Relaxed point defects in CaSiO3 (Cmcm)

Each is one defect in a periodic cell, named by the atoms that it adds and removes. Nearby atoms may have rearranged, and its site needn't be the most stable one. Unless it was free, the lattice is the bulk crystal's, which may come from another functional.

One Ca vacancy (Ca17O54Si18, charge -2), relaxed in r2SCAN:
89
Lattice="0 0 9.8277 5.9248 -10.2139 0 5.9248 10.2139 0" pbc="T T T"
Ca 2.032 3.353 0.036
Ca 5.926 3.408 0.002
Ca 9.818 3.354 0.037
O 5.925 7.826 0.899
O 5.925 1.319 1.004
O 3.812 4.474 1.021
O 8.038 4.475 1.022
O 5.924 -5.368 1.125
O 3.794 -2.386 1.059
O 8.054 -2.385 1.059
O 2.378 1.195 1.13
O 9.472 1.197 1.131
O 5.925 -9.43 2.384
Si 1.523 1.405 2.434
Si 10.326 1.405 2.436
Si 5.925 7.395 2.425
O 4.61 -7.141 2.484
O 7.238 -7.141 2.482
Si 5.924 -6.138 2.513
O 5.924 -2.653 2.509
Si 4.393 -2.007 2.473
Si 7.456 -2.008 2.474
O 4.602 -0.36 2.465
O 7.245 -0.362 2.466
Si 5.924 0.645 2.451
O 5.925 4.136 2.468
Si 4.381 4.771 2.472
Si 7.469 4.77 2.474
O 4.582 6.411 2.601
O 7.266 6.41 2.602
O 5.926 8.213 3.8
O 3.772 -2.329 3.895
O 8.078 -2.332 3.895
O 2.07 1.046 3.897
O 9.779 1.045 3.899
O 5.923 1.335 3.89
O 3.764 4.334 3.866
O 8.086 4.334 3.867
O 5.926 -5.501 3.987
Ca 5.925 -3.392 4.938
Ca 2.015 -3.345 4.915
Ca 9.837 -3.345 4.915
Ca -0.001 0 4.91
Ca 3.827 0.001 4.91
Ca 8.023 0 4.91
Ca 2.013 3.347 4.906
Ca 9.836 3.345 4.907
Ca 5.925 3.392 4.882
O 5.925 5.501 5.833
O 5.927 -1.334 5.931
O 2.072 -1.045 5.923
O 9.777 -1.045 5.923
O 3.771 2.332 5.925
O 8.078 2.329 5.927
O 5.925 -8.213 6.021
O 3.764 -4.336 5.953
O 8.086 -4.333 5.954
O 4.583 -6.411 7.221
O 7.268 -6.411 7.22
Si 4.382 -4.771 7.347
Si 7.469 -4.771 7.347
Si 4.394 2.008 7.345
Si 7.456 2.007 7.348
O 5.925 2.654 7.31
Si 5.925 6.138 7.307
O 4.611 7.141 7.338
O 7.24 7.141 7.337
Si 5.925 -7.395 7.397
O 5.925 -4.135 7.352
Si 1.523 -1.405 7.384
Si 10.326 -1.405 7.385
Si 5.925 -0.645 7.371
O 4.604 0.362 7.354
O 7.248 0.36 7.358
O 5.924 9.43 7.433
O 2.375 -1.195 8.69
O 9.474 -1.194 8.69
O 5.925 5.367 8.695
O 3.812 -4.474 8.797
O 8.038 -4.475 8.798
O 5.924 -1.321 8.816
O 3.796 2.385 8.76
O 8.054 2.387 8.762
O 5.925 -7.828 8.922
Ca 2.032 -3.354 9.784
Ca 5.924 -3.409 9.818
Ca 9.818 -3.352 9.784
Ca 3.857 0 9.823
Ca 7.994 0.001 9.825

One Ca vacancy (Ca17O54Si18, charge -1, atomic moments summing to 0.9 μB), loosely relaxed in r2SCAN:
89
Lattice="0 0 9.8277 5.9248 -10.2139 0 5.9248 10.2139 0" pbc="T T T"
Ca 2.034 3.38 0.015
Ca 9.814 3.38 0.016
O 5.928 7.843 0.902
O 5.924 1.322 1.004
O 3.805 4.474 1.025
O 8.044 4.472 1.026
O 5.924 -5.386 1.104
O 3.799 -2.386 1.056
O 8.052 -2.385 1.056
O 2.355 1.171 1.109
O 9.494 1.172 1.109
O 5.925 -9.449 2.376
Si 1.517 1.402 2.428
Si 10.332 1.403 2.427
Si 5.924 7.398 2.431
O 4.611 -7.152 2.472
O 7.237 -7.153 2.472
Si 5.924 -6.142 2.501
O 5.925 -2.649 2.515
Si 4.391 -2.006 2.474
Si 7.459 -2.007 2.474
O 4.6 -0.357 2.458
O 7.247 -0.358 2.459
Si 5.924 0.646 2.452
O 5.924 4.133 2.465
Si 4.383 4.772 2.472
Si 7.465 4.77 2.472
O 4.584 6.415 2.588
O 7.264 6.413 2.589
O 5.927 8.217 3.804
O 3.766 -2.322 3.897
O 8.083 -2.324 3.897
O 2.072 1.03 3.881
O 9.777 1.031 3.882
O 5.923 1.331 3.895
O 3.766 4.344 3.868
O 8.084 4.343 3.868
O 5.925 -5.507 3.974
Ca 2.019 -3.362 4.911
Ca 5.929 -3.395 4.931
Ca 9.832 -3.364 4.911
Ca 0 0 4.911
Ca 3.853 0 4.91
Ca 7.996 0.001 4.911
Ca 2.018 3.365 4.91
Ca 5.921 3.395 4.888
Ca 9.832 3.363 4.91
O 5.925 5.508 5.845
O 5.927 -1.33 5.925
O 2.073 -1.031 5.939
O 9.776 -1.03 5.939
O 3.766 2.324 5.923
O 8.085 2.322 5.924
O 5.923 -8.217 6.016
O 3.766 -4.345 5.952
O 8.084 -4.345 5.952
O 4.586 -6.413 7.233
O 7.265 -6.415 7.232
Si 4.385 -4.77 7.349
Si 7.466 -4.772 7.348
Si 4.391 2.007 7.346
Si 7.459 2.007 7.346
O 5.925 2.649 7.306
Si 5.926 6.142 7.319
O 4.613 7.153 7.348
O 7.239 7.152 7.349
Si 5.925 -7.399 7.39
O 5.926 -4.133 7.355
Si 1.518 -1.402 7.393
Si 10.332 -1.402 7.392
Si 5.926 -0.646 7.368
O 4.602 0.359 7.361
O 7.25 0.358 7.363
O 5.925 9.45 7.443
O 2.355 -1.171 8.711
O 9.495 -1.171 8.71
O 5.926 5.386 8.715
O 3.806 -4.471 8.795
O 8.044 -4.474 8.795
O 5.924 -1.322 8.816
O 3.798 2.386 8.764
O 8.051 2.388 8.764
O 5.922 -7.845 8.918
Ca 2.036 -3.379 9.805
Ca 5.925 -3.408 9.826
Ca 9.815 -3.379 9.805
Ca 3.898 0 9.823
Ca 7.952 0 9.824
Ca 5.924 3.408 9.822

One Si vacancy (Ca18O54Si17, charge -4), relaxed in r2SCAN:
89
Lattice="0 0 9.8277 5.9248 -10.2139 0 5.9248 10.2139 0" pbc="T T T"
Ca 5.926 3.416 0.001
Ca 5.925 -10.148 0.099
Ca 4.06 -6.689 0.18
Ca 7.79 -6.689 0.18
O 5.926 -5.59 0.32
O 3.77 -2.354 1.043
O 8.082 -2.354 1.043
O 5.925 1.347 1.023
O 3.848 4.538 0.998
O 8.002 4.537 0.998
O 5.925 8.153 1.005
O 2.097 0.788 1.053
O 9.752 0.788 1.053
O 5.925 -9.27 2.456
O 5.926 -2.66 2.456
Si 4.395 -2.013 2.455
Si 7.457 -2.014 2.455
O 4.611 -0.361 2.455
O 7.237 -0.362 2.455
Si 5.925 0.644 2.455
Si 1.609 1.418 2.455
Si 10.24 1.418 2.455
O 1.804 2.993 2.454
O 10.043 2.993 2.455
O 5.925 4.166 2.456
Si 4.394 4.835 2.456
Si 7.456 4.834 2.455
O 4.601 6.493 2.456
O 7.247 6.492 2.456
Si 5.925 7.487 2.455
O 3.769 -2.352 3.868
O 8.083 -2.353 3.868
O 2.098 0.79 3.859
O 9.752 0.791 3.86
O 5.925 1.346 3.888
O 3.847 4.538 3.912
O 8.003 4.537 3.912
O 5.925 8.154 3.905
O 5.924 -5.592 4.591
Ca 4.06 -6.69 4.731
Ca 7.79 -6.691 4.731
Ca 5.925 -10.148 4.812
Ca 5.925 -3.527 4.927
Ca 2.047 -3.401 4.917
Ca 9.804 -3.401 4.918
Ca 3.862 0.006 4.924
Ca 7.988 0.005 4.925
Ca 5.925 3.415 4.91
O 5.926 -1.305 5.924
O 3.784 2.371 5.933
O 8.065 2.371 5.933
O 5.925 5.462 5.932
O 5.924 -8.232 5.982
O 3.709 -4.369 6.003
O 8.141 -4.368 6.004
O 2.174 -1.093 5.964
O 9.677 -1.092 5.965
Si 5.925 -7.444 7.37
O 4.591 -6.444 7.369
O 7.26 -6.445 7.369
Si 4.392 -4.804 7.369
Si 7.458 -4.804 7.369
O 5.925 -4.134 7.37
Si 1.531 -1.419 7.369
Si 10.321 -1.418 7.369
Si 5.926 -0.627 7.369
O 4.597 0.379 7.368
O 7.255 0.378 7.369
Si 4.371 2.039 7.37
Si 7.478 2.038 7.37
O 5.925 2.67 7.37
Si 5.926 6.148 7.369
O 4.615 7.149 7.368
O 7.238 7.147 7.368
O 5.926 9.427 7.37
O 3.708 -4.369 8.735
O 8.142 -4.368 8.734
O 5.924 -8.23 8.758
O 5.925 -1.305 8.814
O 2.176 -1.095 8.774
O 9.676 -1.093 8.774
O 3.782 2.37 8.806
O 8.066 2.371 8.806
O 5.925 5.462 8.806
Ca 5.926 -3.526 9.811
Ca 2.047 -3.401 9.821
Ca 9.804 -3.401 9.82
Ca 3.862 0.005 9.814
Ca 7.988 0.005 9.814

One interstitial O atom (Ca18O55Si18, charge -2), loosely relaxed in r2SCAN:
91
Lattice="0 0 9.8277 5.9248 -10.2139 0 5.9248 10.2139 0" pbc="T T T"
Ca 6.005 -3.382 0.016
Ca 2.052 -3.333 0.023
Ca 3.874 0.034 0.016
Ca 7.921 -0.025 0.116
Ca 3.892 6.645 0.229
O 6.054 1.276 0.885
O 5.991 -5.485 1
O 8.016 -2.378 1.024
O 3.781 -2.27 1.024
O 2.034 0.998 0.989
O 9.685 1.138 1.014
O 3.769 4.388 1.045
O 8.117 4.507 1.014
O 6.095 8.201 0.997
O 5.874 -9.436 2.44
O 4.613 -7.107 2.45
O 5.893 -2.634 2.437
Si 4.396 -1.928 2.449
Si 7.426 -1.938 2.448
Si 5.603 1.032 2.442
Si 1.518 1.357 2.449
Si 10.293 1.458 2.443
O 4.293 2.2 2.425
Si 4.333 3.845 2.442
O 5.995 4.061 2.381
Si 7.453 4.817 2.429
O 4.562 6.668 2.442
Si 5.923 7.5 2.445
O 7.275 -7.19 2.475
Si 5.971 -6.154 2.45
O 4.555 -0.284 2.474
O 7.233 -0.331 2.451
O 7.249 6.45 2.457
O 5.972 -5.461 3.889
O 8.004 -2.385 3.875
O 3.791 -2.311 3.869
O 2.039 0.959 3.894
O 9.69 1.13 3.871
O 3.854 4.365 3.881
O 8.07 4.457 3.856
O 6.078 8.204 3.894
O 6.077 1.321 3.981
Ca 3.907 6.659 4.661
Ca 7.918 -0.01 4.773
Ca 5.975 -3.368 4.866
Ca 2.026 -3.334 4.872
Ca 3.868 0.016 4.895
Ca 11.792 0.007 4.907
Ca 2.064 3.382 4.912
Ca 6.065 3.426 4.934
Ca 9.818 3.439 4.899
O 5.896 -8.106 5.911
O 8.132 -4.508 5.926
O 3.789 -4.406 5.937
O 5.948 -1.324 5.916
O 9.715 -0.948 5.937
O 5.912 5.503 5.922
O 2.177 -1.078 5.955
O 3.723 2.272 5.957
O 8.084 2.448 5.96
Si 7.502 -4.81 7.349
O 5.974 -4.145 7.312
O 5.909 2.641 7.325
Si 5.913 -7.43 7.356
O 7.263 -6.463 7.361
O 4.607 -6.403 7.366
Si 4.421 -4.745 7.352
Si 1.536 -1.4 7.368
Si 10.295 -1.358 7.357
Si 5.972 -0.646 7.36
O 4.626 0.329 7.397
O 7.272 0.387 7.354
Si 4.386 1.969 7.361
Si 7.467 2.026 7.355
Si 5.872 6.196 7.365
O 4.569 7.209 7.36
O 7.228 7.167 7.402
O 5.938 9.474 7.354
O 5.898 -8.118 8.796
O 8.081 -4.476 8.788
O 3.839 -4.38 8.782
O 5.993 -1.363 8.781
O 2.176 -1.032 8.768
O 9.722 -0.943 8.779
O 3.782 2.333 8.78
O 8.052 2.452 8.764
O 5.867 5.467 8.788
Ca 11.796 0.005 9.809
Ca 2.044 3.367 9.807
Ca 6.022 3.401 9.766
Ca 9.818 3.432 9.808

One interstitial O atom (Ca18O55Si18, charge -1, atomic moments summing to 0.9 μB), loosely relaxed in r2SCAN:
91
Lattice="0 0 9.8277 5.9248 -10.2139 0 5.9248 10.2139 0" pbc="T T T"
Ca 2.038 -3.355 0.01
Ca 5.959 -3.379 0.004
Ca 7.957 -0.01 0.012
Ca 3.894 6.707 0.212
O 5.972 1.286 0.873
O 5.985 -5.474 1.001
O 3.782 -2.307 1.018
O 8.036 -2.24 1.033
O 2.064 1.014 1
O 9.669 1.123 1.019
O 3.819 4.319 1.02
O 8.13 4.505 1.012
O 6.012 8.158 0.994
O 5.877 -9.441 2.434
O 4.616 -7.12 2.448
Si 5.966 -6.152 2.448
O 5.905 -2.607 2.432
Si 4.377 -1.95 2.445
Si 7.399 -1.862 2.445
O 7.102 -0.235 2.445
Si 5.695 0.891 2.449
Si 1.51 1.368 2.447
Si 10.289 1.446 2.442
O 4.4 2.196 2.442
Si 4.393 3.896 2.443
O 6.038 4.059 2.406
Si 7.491 4.827 2.435
O 4.559 6.553 2.45
Si 5.89 7.451 2.446
O 7.278 -7.18 2.466
O 4.515 -0.301 2.463
O 7.257 6.457 2.452
O 5.969 -5.457 3.886
O 3.795 -2.341 3.869
O 8.019 -2.243 3.864
O 2.055 0.984 3.888
O 9.681 1.111 3.868
O 3.869 4.304 3.891
O 8.1 4.473 3.865
O 6.009 8.167 3.893
O 5.99 1.305 4.015
Ca 9.823 -3.483 4.685
Ca 2.026 -3.354 4.882
Ca 5.936 -3.367 4.878
Ca 3.859 0.007 4.91
Ca 7.954 0.001 4.872
Ca 11.806 -0.004 4.899
Ca 2.042 3.375 4.929
Ca 9.836 3.442 4.905
Ca 6.075 3.447 4.957
O 5.915 -8.107 5.912
O 8.122 -4.475 5.922
O 3.8 -4.409 5.936
O 5.946 -1.326 5.918
O 2.166 -1.074 5.948
O 9.717 -0.98 5.936
O 5.925 5.494 5.923
O 3.731 2.286 5.953
O 8.081 2.419 5.951
O 5.97 -4.135 7.327
O 5.911 2.642 7.335
O 5.935 9.47 7.345
Si 5.925 -7.428 7.358
O 4.611 -6.409 7.366
O 7.268 -6.445 7.364
Si 4.423 -4.751 7.355
Si 7.504 -4.788 7.353
Si 1.533 -1.401 7.363
Si 10.307 -1.379 7.355
Si 5.953 -0.649 7.36
O 4.618 0.333 7.383
O 7.27 0.377 7.355
Si 4.38 1.975 7.36
Si 7.463 2.022 7.355
Si 5.887 6.191 7.363
O 4.576 7.192 7.353
O 7.237 7.166 7.389
O 5.915 -8.12 8.797
O 8.09 -4.45 8.793
O 3.834 -4.388 8.783
O 5.975 -1.345 8.792
O 2.149 -1.035 8.776
O 9.728 -0.972 8.776
O 3.771 2.329 8.777
O 8.057 2.424 8.769
O 5.89 5.477 8.794
Ca 6.043 3.432 9.746
Ca 3.861 0.014 9.819
Ca 11.816 -0.011 9.814
Ca 2.031 3.366 9.79
Ca 9.835 3.433 9.807

One interstitial Ca atom (Ca19O54Si18, charge +2), loosely relaxed in r2SCAN:
91
Lattice="0 0 9.8277 5.9248 -10.2139 0 5.9248 10.2139 0" pbc="T T T"
O 5.906 -5.486 1.006
O 8.072 -2.371 1.021
O 3.787 -2.349 1.027
O 9.708 1.019 1.025
O 8.071 4.462 1.029
O 5.91 8.158 1.006
O 2.284 1.107 1.113
O 5.837 1.405 1.086
O 3.774 4.325 1.106
O 7.219 -7.193 2.438
O 4.648 -0.366 2.45
O 7.325 -0.36 2.449
Ca 3.962 2.276 2.436
O 5.924 4.205 2.439
O 5.909 -9.521 2.46
O 4.589 -7.19 2.457
Si 5.904 -6.167 2.451
O 5.936 -2.649 2.454
Si 4.396 -2.018 2.453
Si 7.483 -2.044 2.453
Si 6.011 0.581 2.452
Si 1.456 1.367 2.454
Si 10.288 1.379 2.456
Si 7.472 4.828 2.453
Si 4.412 4.898 2.452
O 4.558 6.51 2.46
O 7.239 6.475 2.455
Si 5.928 7.498 2.456
O 2.287 1.133 3.799
O 5.834 1.4 3.821
O 3.791 4.306 3.799
O 5.92 -5.489 3.897
O 8.072 -2.366 3.886
O 3.786 -2.346 3.88
O 9.702 1.02 3.884
O 8.059 4.458 3.879
O 5.913 8.158 3.907
Ca 2.039 -3.394 4.916
Ca 5.903 -3.415 4.912
Ca 7.986 -0.037 4.944
Ca 9.818 3.424 4.911
Ca 7.919 -6.766 5.006
Ca 9.81 -3.359 4.955
Ca 3.878 -0.093 4.996
Ca 11.752 -0.017 4.961
Ca 6.06 3.428 4.989
O 5.93 -8.139 5.92
O 8.074 -4.457 5.94
O 3.784 -4.449 5.938
O 5.923 -1.318 5.915
O 9.702 -1.065 5.944
O 2.094 -1.033 5.939
O 8.066 2.342 5.939
O 3.792 2.367 5.945
O 5.909 5.491 5.919
Si 5.913 -7.456 7.367
O 4.588 -6.454 7.367
O 7.237 -6.442 7.364
Si 4.387 -4.797 7.365
Si 7.454 -4.787 7.365
O 5.924 -4.143 7.365
Si 1.504 -1.395 7.365
Si 10.303 -1.413 7.369
Si 5.933 -0.647 7.368
O 7.279 0.333 7.371
O 4.604 0.355 7.369
Si 4.388 2.016 7.373
Si 7.475 1.985 7.37
O 5.942 2.639 7.378
Si 5.918 6.166 7.367
O 4.58 7.157 7.368
O 7.241 7.168 7.361
O 5.894 9.467 7.366
O 5.934 -8.136 8.816
O 8.071 -4.459 8.791
O 3.783 -4.445 8.789
O 5.922 -1.32 8.821
O 9.707 -1.065 8.796
O 2.091 -1.042 8.796
O 8.077 2.344 8.796
O 3.782 2.357 8.8
O 5.916 5.496 8.818
Ca 7.912 -6.76 9.727
Ca 3.875 -0.102 9.736
Ca 6.087 3.433 9.749
Ca 2.039 -3.392 9.818
Ca 5.9 -3.415 9.821
Ca 9.808 -3.366 9.781
Ca 7.991 -0.039 9.793
Ca 11.756 -0.019 9.776
Ca 9.827 3.426 9.824

One interstitial Si atom (Ca18O54Si19, charge +4), loosely relaxed in r2SCAN:
91
Lattice="0 0 9.8277 5.9248 -10.2139 0 5.9248 10.2139 0" pbc="T T T"
Ca 4.014 -6.804 0.002
Ca 5.899 -3.406 0.009
Si 3.955 2.316 0.783
O 8.061 -2.286 0.988
O 9.787 1 0.984
O 5.853 8.126 0.966
O 5.899 -5.434 1.054
O 3.76 -2.48 1.068
O 8.229 4.484 1.084
O 2.684 1.411 1.217
O 5.372 1.62 1.174
O 3.795 3.853 1.262
O 7.076 -0.203 2.149
O 6.151 -9.385 2.153
O 4.558 6.266 2.185
O 4.652 -7.202 2.441
O 5.925 -2.605 2.447
Si 7.414 -1.875 2.374
O 4.471 -0.4 2.398
Si 10.461 1.355 2.376
O 6.042 4.085 2.363
O 7.213 6.446 2.431
Si 5.842 7.39 2.381
O 7.298 -7.04 2.477
Si 5.898 -6.117 2.512
Si 4.357 -2.079 2.491
Si 5.73 0.634 2.524
Si 1.634 1.558 2.53
Si 4.522 4.674 2.534
Si 7.547 4.827 2.486
O 8.062 -2.07 3.802
O 9.938 0.908 3.802
O 5.722 8.048 3.828
O 5.864 -5.444 3.944
O 3.771 -2.39 3.919
O 2.183 1.123 3.931
O 5.809 1.301 3.946
O 8.087 4.46 3.921
O 3.935 4.399 3.961
Ca 3.941 -6.775 4.939
Ca 5.833 -3.363 4.95
Ca 9.729 -3.279 4.854
Ca 8.054 0.06 4.859
Ca 5.922 10.166 4.912
Ca 2.021 -3.46 4.968
Ca 3.856 -0.058 5.006
Ca 6.017 3.409 4.995
Ca 2.08 3.463 5.011
O 5.97 -8.155 5.935
O 8.027 -4.362 5.914
O 9.672 -1.064 5.905
O 8.062 2.313 5.931
O 3.795 -4.463 5.958
O 5.796 -1.274 5.958
O 2.121 -1.083 5.959
O 6.031 5.418 5.982
O 3.772 2.431 6.158
Si 7.451 -4.722 7.343
Si 10.307 -1.434 7.296
O 4.59 7.134 7.307
O 5.889 9.467 7.307
Si 5.959 -7.443 7.355
O 4.624 -6.456 7.391
O 7.263 -6.388 7.358
Si 4.386 -4.8 7.388
O 5.912 -4.114 7.418
Si 1.485 -1.402 7.374
Si 5.927 -0.644 7.406
O 7.28 0.312 7.404
Si 7.533 1.946 7.378
Si 5.926 6.15 7.384
O 7.239 7.169 7.445
Si 4.469 2.023 7.493
O 5.997 2.629 7.538
O 4.603 0.394 7.582
O 9.734 -1.09 8.738
O 6.034 -8.078 8.842
O 3.759 -4.461 8.807
O 8.078 -4.434 8.795
O 5.921 -1.35 8.847
O 2.024 -0.989 8.821
O 8.194 2.303 8.787
O 5.884 5.494 8.857
O 3.844 2.433 8.994
Ca 7.568 -6.48 9.731
Ca 9.825 -3.237 9.742
Ca 3.913 -0.545 9.736
Ca 11.682 -0.046 9.706
Ca 6.542 3.583 9.725
Ca 8.084 -0.09 9.755
Ca 7.912 6.783 9.826

One interstitial Si atom (Ca18O54Si19, charge +3, atomic moments summing to 0.5 μB), loosely relaxed in r2SCAN:
91
Lattice="0 0 9.8277 5.9248 -10.2139 0 5.9248 10.2139 0" pbc="T T T"
Ca 3.999 -6.791 0.002
Ca 5.912 -3.414 0.01
O 5.933 -5.468 1.03
O 8.06 -2.297 0.992
O 9.782 0.995 0.991
O 5.561 1.496 1.013
O 5.857 8.133 0.97
O 3.761 -2.451 1.058
O 2.561 1.365 1.111
Si 4.004 2.298 1.079
O 3.783 4.007 1.143
O 8.203 4.485 1.078
O 6.121 -9.399 2.193
O 7.117 -0.238 2.216
O 4.561 6.299 2.22
O 4.646 -7.196 2.43
O 5.924 -2.621 2.438
Si 7.421 -1.899 2.389
O 4.506 -0.389 2.401
Si 10.448 1.36 2.386
O 6.015 4.105 2.371
O 7.216 6.455 2.434
Si 5.845 7.401 2.389
O 7.296 -7.067 2.507
Si 5.915 -6.131 2.498
Si 4.366 -2.057 2.479
Si 5.766 0.666 2.485
Si 1.644 1.526 2.503
Si 4.477 4.683 2.5
Si 7.523 4.827 2.48
O 8.058 -2.137 3.818
O 9.91 0.934 3.815
O 5.742 8.063 3.838
O 5.855 -5.436 3.922
O 3.78 -2.378 3.909
O 2.163 1.087 3.921
O 5.871 1.289 3.938
O 3.909 4.441 3.949
O 8.076 4.467 3.914
Ca 8.024 0.051 4.841
Ca 2.027 -3.445 4.946
Ca 5.848 -3.362 4.935
Ca 9.739 -3.314 4.855
Ca 9.843 3.428 4.921
Ca 5.931 10.18 4.897
Ca 3.871 -0.031 4.996
Ca 2.102 3.441 5.002
Ca 5.971 3.392 4.992
O 5.949 -8.146 5.919
O 8.021 -4.372 5.914
O 5.823 -1.263 5.949
O 9.663 -1.062 5.91
O 8.05 2.309 5.93
O 3.79 -4.45 5.95
O 2.133 -1.063 5.953
O 6.011 5.426 5.965
O 3.738 2.475 6.275
Si 5.938 -7.44 7.343
Si 7.443 -4.73 7.342
Si 10.302 -1.427 7.303
O 4.591 7.14 7.309
O 5.89 9.465 7.302
O 4.607 -6.449 7.371
O 7.242 -6.392 7.351
Si 4.379 -4.794 7.379
O 5.905 -4.114 7.405
Si 1.492 -1.397 7.361
Si 5.922 -0.635 7.404
O 7.279 0.319 7.431
Si 7.523 1.956 7.382
Si 5.929 6.155 7.371
O 7.244 7.171 7.399
O 5.991 2.632 7.545
O 4.603 0.398 7.566
Si 4.448 2.04 7.61
O 9.732 -1.088 8.749
O 5.997 -8.082 8.822
O 3.759 -4.462 8.802
O 8.07 -4.435 8.787
O 5.907 -1.366 8.832
O 2.029 -1.019 8.815
O 8.205 2.329 8.776
O 5.911 5.512 8.845
O 3.914 2.382 9.146
Ca 7.658 -6.555 9.711
Ca 3.907 -0.471 9.736
Ca 11.701 -0.037 9.72
Ca 6.49 3.557 9.727
Ca 1.994 -3.412 9.817
Ca 9.821 -3.273 9.756
Ca 8.057 -0.075 9.782

O in place of one Ca atom (Ca17O55Si18, charge -2), loosely relaxed in r2SCAN:
90
Lattice="0 0 9.8277 5.9248 -10.2139 0 5.9248 10.2139 0" pbc="T T T"
Ca 5.91 -10.131 0.016
Ca 2.121 -3.502 0.026
Ca 5.862 -3.396 0.034
Ca 7.956 -0.003 0.01
Ca 5.758 3.355 0.003
Ca 9.827 3.375 0.024
O 6.006 -5.524 1.05
O 1.787 1.275 1.02
O 8.088 4.451 1.045
O 6.016 8.202 1.006
O 8.15 -2.337 1.09
O 9.786 1.005 1.056
O 6.171 1.424 1.092
O 3.69 4.432 1.086
O 3.84 -2.714 1.174
O 4.572 -7.15 2.438
O 4.652 -0.399 2.396
Si 5.946 0.631 2.445
O 5.891 4.173 2.414
Si 7.432 4.792 2.443
O 4.604 6.48 2.361
Si 5.939 7.47 2.421
Si 5.886 -6.127 2.525
O 5.995 -2.662 2.498
Si 4.438 -2.031 2.458
Si 7.512 -2.005 2.501
O 7.287 -0.369 2.531
Si 10.266 1.413 2.515
Si 1.451 1.45 2.546
Si 4.369 4.834 2.456
O 7.242 6.444 2.45
O 5.854 -9.44 2.738
O 7.189 -7.119 2.785
O 2.233 0.973 3.841
O 5.715 -5.367 3.916
O 8.119 -2.374 3.923
O 3.847 -2.323 3.918
O 9.501 1.176 3.873
O 5.88 1.304 3.908
O 7.999 4.444 3.882
O 3.812 4.535 3.913
O 5.914 8.11 3.888
Ca 2.031 -3.357 4.876
Ca 9.837 -3.41 4.949
Ca 5.878 -3.345 4.927
Ca 3.964 -0.023 4.922
Ca 5.947 3.378 4.94
Ca 9.75 3.42 4.864
Ca 0.127 -0.065 4.979
Ca 7.939 -0.015 4.955
Ca 2.124 3.395 4.991
O 5.999 -8.176 5.881
O 5.956 -1.297 5.932
O 2.12 -1.125 5.875
O 3.853 2.33 5.945
O 8.031 2.411 5.939
O 8.098 -4.481 5.962
O 3.683 -4.365 5.988
O 9.769 -1.008 5.953
O 5.918 5.476 5.967
O 4.582 -6.456 7.173
Si 5.894 -7.457 7.3
Si 4.373 -4.818 7.332
O 5.9 -4.169 7.292
O 7.22 -6.455 7.366
Si 7.434 -4.802 7.367
Si 1.67 -1.408 7.385
Si 10.359 -1.388 7.381
Si 5.966 -0.648 7.41
O 4.671 0.372 7.387
O 7.298 0.377 7.357
Si 4.418 1.995 7.407
Si 7.487 2.02 7.379
O 5.96 2.659 7.426
Si 5.898 6.164 7.411
O 4.558 7.159 7.373
O 5.987 9.393 7.392
O 7.207 7.165 7.463
O 2.985 -1.637 8.493
O 2.126 -0.345 8.61
O 5.795 -8.11 8.748
O 3.788 2.601 8.716
O 3.842 -4.586 8.809
O 8.005 -4.44 8.797
O 6.198 -1.451 8.753
O 9.738 -1.031 8.796
O 8.167 2.352 8.766
O 5.852 5.471 8.854
Ca 9.767 -3.414 9.795
Ca 2.002 3.346 9.808

O in place of one Ca atom (Ca17O55Si18, charge -4), loosely relaxed in r2SCAN:
90
Lattice="0 0 9.8277 5.9248 -10.2139 0 5.9248 10.2139 0" pbc="T T T"
Ca 8.051 0.123 0.026
Ca 2.076 3.286 0.013
Ca 3.977 -6.784 0.065
O 5.968 1.353 1.015
O 3.829 4.439 1.035
O 5.973 7.777 0.977
O 6.036 -5.41 1.085
O 8.161 -2.504 1.126
O 3.701 -2.226 1.13
O 8.225 4.699 1.064
O 2.469 1.196 1.182
O 9.507 1.315 1.179
O 6.031 4.173 2.327
O 5.977 -9.382 2.369
O 5.94 -2.629 2.379
O 7.32 -0.371 2.392
O 4.694 -7.08 2.546
Si 6.028 -6.101 2.522
Si 4.421 -1.965 2.504
Si 7.477 -2.023 2.459
Si 6.012 0.674 2.457
Si 1.596 1.399 2.481
Si 10.396 1.469 2.47
Si 4.46 4.711 2.464
Si 7.548 4.845 2.488
Si 5.924 7.391 2.51
O 7.317 -7.134 2.555
O 4.704 -0.326 2.611
O 4.602 6.353 2.654
O 7.265 6.449 2.792
O 3.924 4.152 3.843
O 5.796 8.275 3.829
O 6.009 -5.368 3.942
O 3.877 -2.408 3.922
O 8.018 -2.338 3.918
O 2.122 1.018 3.943
O 9.82 1.095 3.915
O 6.16 1.425 3.854
O 8.109 4.305 3.872
Ca 3.992 -6.783 4.937
Ca 9.847 -3.29 4.887
Ca 8.017 0.099 4.884
Ca 6.009 3.438 4.927
Ca 2.066 -3.31 5.034
Ca 6.034 -3.302 4.989
Ca 3.915 -0.052 5.036
Ca 2.115 3.301 4.963
Ca 11.767 0.003 5.122
O 5.869 -1.172 5.819
O 5.86 5.6 5.847
O 5.913 -8.045 5.949
O 8.208 -4.573 5.893
O 2.274 -1.225 5.947
O 9.718 -0.983 5.925
O 3.79 -4.403 5.993
O 3.852 2.222 5.968
O 8.16 2.441 5.973
O 7.735 -2.019 7.193
O 7.326 -6.466 7.323
Si 7.569 -4.816 7.33
O 6.017 -4.18 7.288
O 5.994 2.703 7.312
Si 5.743 6.269 7.314
O 4.324 7.132 7.296
O 6.13 9.789 7.294
Si 5.955 -7.416 7.427
O 4.614 -6.403 7.363
Si 4.459 -4.761 7.384
Si 9.338 -1.638 7.352
Si 1.515 -1.282 7.387
Si 6.336 -0.871 7.37
O 7.417 0.44 7.394
Si 4.523 1.899 7.378
Si 7.532 2.079 7.384
O 7.053 7.248 7.432
O 4.851 0.319 7.472
O 2.448 -1.206 8.677
O 5.73 5.433 8.678
O 8.118 -4.514 8.793
O 3.926 -4.356 8.818
O 9.563 -1.133 8.829
O 3.884 2.377 8.76
O 8.081 2.505 8.812
O 5.952 -7.891 8.94
O 6.012 -1.295 8.925
Ca 2.079 -3.239 9.745
Ca 6.16 -3.4 9.781
Ca 3.959 -0.043 9.758
Ca 5.852 3.437 9.775
Ca 3.995 6.871 9.806
